Relaxed structures: Fm-3m SrCl2(110) on R-3m Sr2NI(0001)

4 cells of SrCl2(110) on 10 of Sr2NI(0001), with [001] along [1-100]; the film is strained by +1.6% and −0.4% in the plane and −0.8% along its normal. The learned potential PET-MAD placed the film on the substrate, for up to three pairs of terminations. DFT then relaxed up to 6 Å on each side of the interface, with the rest of the substrate held and the rest of the film rigid, and the same atoms of each slab alone.

The interface (64 Cl, 30 I, 30 N and 92 Sr atoms), relaxed in r2SCAN+rVV10:
216
Lattice="-6.0041 -3.4665 0 10.0068 -17.3323 0 0 0 57.6" pbc="T T F"
I 7.971 -16.194 7.149
I 5.97 -12.727 7.149
I 3.969 -9.261 7.149
I 1.967 -5.795 7.149
I -0.034 -2.328 7.149
Sr 7.946 -13.9 9.508
Sr 5.945 -10.434 9.508
Sr 3.943 -6.967 9.508
Sr 1.942 -3.501 9.508
Sr -0.059 -0.034 9.508
Sr 6.047 -17.308 9.579
Sr 4.046 -13.842 9.579
Sr 2.045 -10.375 9.579
Sr 0.043 -6.909 9.579
Sr -1.958 -3.443 9.579
N 4.02 -18.477 10.848
N 2.018 -15.011 10.848
N 0.017 -11.544 10.848
N -1.984 -8.078 10.848
N -3.986 -4.611 10.848
N 7.985 -18.496 10.892
N 5.984 -15.03 10.892
N 3.982 -11.563 10.892
N 1.981 -8.097 10.892
N -0.02 -4.63 10.892
Sr 3.989 -16.186 12.163
Sr 8.019 -16.169 12.189
Sr 1.988 -12.72 12.163
Sr 6.017 -12.703 12.189
Sr -0.013 -9.253 12.163
Sr 4.016 -9.236 12.189
Sr -2.015 -5.787 12.163
Sr 2.015 -5.77 12.189
Sr -4.016 -2.32 12.163
Sr 0.013 -2.304 12.189
I 6.004 -17.332 14.703
I 4.003 -13.866 14.703
I 8.005 -13.866 14.703
I 2.001 -10.399 14.703
I 6.004 -10.399 14.703
I 0 -6.933 14.703
I 4.003 -6.933 14.703
I -2.001 -3.466 14.703
I 2.001 -3.466 14.703
I 0 0 14.703
Sr 4.003 -18.488 17.244
Sr 2.001 -15.021 17.244
Sr 6.004 -15.021 17.244
Sr 0 -11.555 17.244
Sr 4.003 -11.555 17.244
Sr -2.001 -8.088 17.244
Sr 2.001 -8.088 17.244
Sr -4.003 -4.622 17.244
Sr 0 -4.622 17.244
Sr -2.001 -1.156 17.244
N 4.003 -16.177 18.558
N 8.005 -16.177 18.558
N 2.001 -12.71 18.558
N 6.004 -12.71 18.558
N 0 -9.244 18.558
N 4.003 -9.244 18.558
N -2.001 -5.777 18.558
N 2.001 -5.777 18.558
N -4.003 -2.311 18.558
N 0 -2.311 18.558
Sr 6.004 -17.332 19.873
Sr 4.003 -13.866 19.873
Sr 8.005 -13.866 19.873
Sr 2.001 -10.399 19.873
Sr 6.004 -10.399 19.873
Sr 0 -6.933 19.873
Sr 4.003 -6.933 19.873
Sr -2.001 -3.466 19.873
Sr 2.001 -3.466 19.873
Sr 0 0 19.873
I 4.003 -18.488 22.414
I 2.001 -15.021 22.414
I 6.004 -15.021 22.414
I 0 -11.555 22.414
I 4.003 -11.555 22.414
I -2.001 -8.088 22.414
I 2.001 -8.088 22.414
I -4.003 -4.622 22.414
I 0 -4.622 22.414
I -2.001 -1.156 22.414
Sr 2.006 -12.71 24.947
Sr 5.987 -12.722 24.938
Sr 3.985 -9.253 24.924
Sr 0.002 -9.239 24.948
Sr 1.981 -5.784 24.939
Sr 4.008 -16.175 24.971
Sr 7.985 -16.188 24.959
Sr -1.999 -5.773 24.972
Sr -3.998 -2.309 24.981
Sr -0.021 -2.322 24.96
N 0.01 -13.866 26.216
N -1.998 -10.389 26.218
N 1.973 -10.414 26.237
N 2.008 -17.334 26.254
N 5.982 -17.35 26.292
N 3.98 -13.888 26.262
N -4.003 -6.926 26.256
N -0.032 -6.94 26.264
N -6.002 -3.465 26.272
N -2.03 -3.477 26.292
Sr 1.944 -15.041 27.549
Sr -0.049 -11.584 27.528
Sr 3.952 -18.51 27.569
Sr 8.038 -18.466 27.63
Sr 6.031 -14.985 27.616
Sr 4.035 -11.525 27.578
Sr -2.046 -8.129 27.55
Sr 2.043 -8.075 27.58
Sr -4.049 -4.656 27.572
Sr 0.043 -4.616 27.617
I 4.004 -9.243 29.898
I 7.997 -16.158 29.996
I 5.976 -12.677 29.953
I 2.015 -5.814 29.957
I 0.001 -2.327 29.997
Cl 4.323 -20.576 33.204
Cl 7.392 -18.802 33.177
Cl 1.837 -16.266 33.229
Cl 4.903 -14.485 33.193
Cl -0.678 -11.906 33.248
Cl 2.396 -10.132 33.204
Cl -3.196 -7.549 33.226
Cl -0.117 -5.783 33.192
Sr 7.618 -15.801 33.488
Sr 5.122 -11.467 33.459
Sr 2.604 -7.103 33.46
Sr 0.099 -2.775 33.49
Sr 5.857 -19.688 35.615
Sr 3.361 -15.36 35.624
Sr 0.859 -11.019 35.628
Sr -1.649 -6.682 35.622
Cl 3.143 -18.375 35.748
Cl 6.075 -16.68 35.739
Cl 0.64 -14.042 35.73
Cl 3.581 -12.342 35.72
Cl -1.868 -9.697 35.731
Cl 1.075 -8.001 35.72
Cl -4.368 -5.363 35.748
Cl -1.436 -3.671 35.739
Cl 4.345 -20.562 38.14
Cl 7.367 -18.816 38.14
Cl 1.843 -16.229 38.14
Sr 7.607 -15.789 38.14
Cl 4.866 -14.483 38.14
Cl -0.659 -11.896 38.14
Sr 5.105 -11.456 38.14
Cl 2.364 -10.15 38.14
Cl -3.161 -7.562 38.14
Sr 2.603 -7.123 38.14
Cl -0.138 -5.817 38.14
Sr 0.102 -2.79 38.14
Sr 5.856 -19.689 40.583
Cl 3.115 -18.383 40.583
Cl 6.096 -16.662 40.583
Sr 3.354 -15.356 40.583
Cl 0.613 -14.05 40.583
Cl 3.594 -12.329 40.583
Sr 0.852 -11.023 40.583
Cl -1.889 -9.717 40.583
Cl 1.092 -7.996 40.583
Sr -1.649 -6.69 40.583
Cl -4.391 -5.384 40.583
Cl -1.409 -3.663 40.583
Cl 4.345 -20.562 43.026
Cl 7.367 -18.816 43.026
Cl 1.843 -16.229 43.026
Sr 7.607 -15.789 43.026
Cl 4.866 -14.483 43.026
Cl -0.659 -11.896 43.026
Sr 5.105 -11.456 43.026
Cl 2.364 -10.15 43.026
Cl -3.161 -7.562 43.026
Sr 2.603 -7.123 43.026
Cl -0.138 -5.817 43.026
Sr 0.102 -2.79 43.026
Sr 5.856 -19.689 45.468
Cl 3.115 -18.383 45.469
Cl 6.096 -16.662 45.469
Sr 3.354 -15.356 45.468
Cl 0.613 -14.05 45.469
Cl 3.594 -12.329 45.469
Sr 0.852 -11.023 45.468
Cl -1.889 -9.717 45.469
Cl 1.092 -7.996 45.469
Sr -1.649 -6.69 45.468
Cl -4.391 -5.384 45.469
Cl -1.409 -3.663 45.469
Cl 4.324 -20.574 47.871
Cl 7.388 -18.805 47.87
Cl 1.822 -16.241 47.871
Cl 4.887 -14.472 47.87
Cl -0.679 -11.907 47.871
Cl 2.385 -10.139 47.87
Cl -3.181 -7.574 47.871
Cl -0.117 -5.806 47.87
Sr 7.609 -15.788 48.021
Sr 5.107 -11.455 48.021
Sr 2.605 -7.122 48.021
Sr 0.104 -2.789 48.021
Sr 5.855 -19.686 50.116
Sr 3.353 -15.352 50.116
Sr 0.851 -11.019 50.116
Sr -1.65 -6.686 50.116
Cl 3.168 -18.352 50.416
Cl 6.073 -16.673 50.425
Cl 0.666 -14.019 50.416
Cl 3.572 -12.34 50.425
Cl -1.835 -9.686 50.416
Cl 1.07 -8.007 50.425
Cl -4.337 -5.353 50.416
Cl -1.432 -3.674 50.425

The strained slab of Fm-3m SrCl2(110) alone (64 Cl and 32 Sr atoms), relaxed in r2SCAN+rVV10:
96
Lattice="-6.0041 -3.4665 0 10.0068 -17.3323 0 0 0 30.24" pbc="T T F"
Cl 4.286 -20.59 6.508
Cl 7.385 -18.809 6.503
Cl 1.799 -16.255 6.504
Cl 4.896 -14.463 6.51
Cl -0.687 -11.912 6.501
Cl 2.412 -10.12 6.514
Cl -3.193 -7.58 6.501
Cl -0.094 -5.788 6.514
Sr 7.579 -15.799 6.808
Sr 5.091 -11.461 6.808
Sr 2.588 -7.125 6.807
Sr 0.087 -2.789 6.807
Sr 5.839 -19.697 8.901
Sr 3.336 -15.364 8.903
Sr 0.839 -11.029 8.9
Sr -1.662 -6.695 8.901
Cl 3.117 -18.38 9.051
Cl 6.053 -16.685 9.055
Cl 0.619 -14.046 9.055
Cl 3.556 -12.351 9.051
Cl -1.881 -9.712 9.054
Cl 1.054 -8.016 9.051
Cl -4.381 -5.379 9.053
Cl -1.447 -3.68 9.051
Cl 4.327 -20.571 11.455
Cl 7.35 -18.825 11.455
Cl 1.825 -16.238 11.455
Sr 7.589 -15.798 11.454
Cl 4.848 -14.492 11.455
Cl -0.676 -11.905 11.455
Sr 5.088 -11.465 11.454
Cl 2.346 -10.159 11.455
Cl -3.178 -7.572 11.455
Sr 2.586 -7.132 11.454
Cl -0.155 -5.826 11.455
Sr 0.084 -2.799 11.454
Sr 5.838 -19.698 13.897
Cl 3.097 -18.392 13.898
Cl 6.078 -16.671 13.898
Sr 3.336 -15.365 13.897
Cl 0.595 -14.059 13.898
Cl 3.576 -12.338 13.898
Sr 0.835 -11.032 13.897
Cl -1.906 -9.726 13.898
Cl 1.075 -8.005 13.898
Sr -1.667 -6.699 13.897
Cl -4.408 -5.393 13.898
Cl -1.427 -3.672 13.898
Cl 4.327 -20.571 16.34
Cl 7.35 -18.825 16.341
Cl 1.825 -16.238 16.34
Sr 7.589 -15.798 16.34
Cl 4.848 -14.492 16.341
Cl -0.676 -11.905 16.34
Sr 5.088 -11.465 16.34
Cl 2.346 -10.159 16.341
Cl -3.178 -7.572 16.34
Sr 2.586 -7.132 16.34
Cl -0.155 -5.826 16.341
Sr 0.084 -2.799 16.34
Sr 5.838 -19.698 18.783
Cl 3.097 -18.392 18.784
Cl 6.078 -16.671 18.783
Sr 3.336 -15.365 18.783
Cl 0.595 -14.059 18.784
Cl 3.576 -12.338 18.783
Sr 0.835 -11.032 18.783
Cl -1.906 -9.726 18.784
Cl 1.075 -8.005 18.783
Sr -1.667 -6.699 18.783
Cl -4.408 -5.393 18.784
Cl -1.427 -3.672 18.783
Cl 4.307 -20.583 21.185
Cl 7.371 -18.814 21.185
Cl 1.805 -16.25 21.185
Cl 4.869 -14.481 21.185
Cl -0.697 -11.916 21.185
Cl 2.368 -10.148 21.185
Cl -3.198 -7.583 21.185
Cl -0.134 -5.815 21.185
Sr 7.591 -15.797 21.336
Sr 5.09 -11.464 21.336
Sr 2.588 -7.131 21.336
Sr 0.086 -2.798 21.336
Sr 5.837 -19.695 23.431
Sr 3.336 -15.361 23.431
Sr 0.834 -11.028 23.431
Sr -1.668 -6.695 23.431
Cl 3.15 -18.361 23.73
Cl 6.056 -16.683 23.739
Cl 0.649 -14.028 23.73
Cl 3.554 -12.349 23.739
Cl -1.853 -9.695 23.73
Cl 1.052 -8.016 23.739
Cl -4.355 -5.362 23.73
Cl -1.449 -3.683 23.739
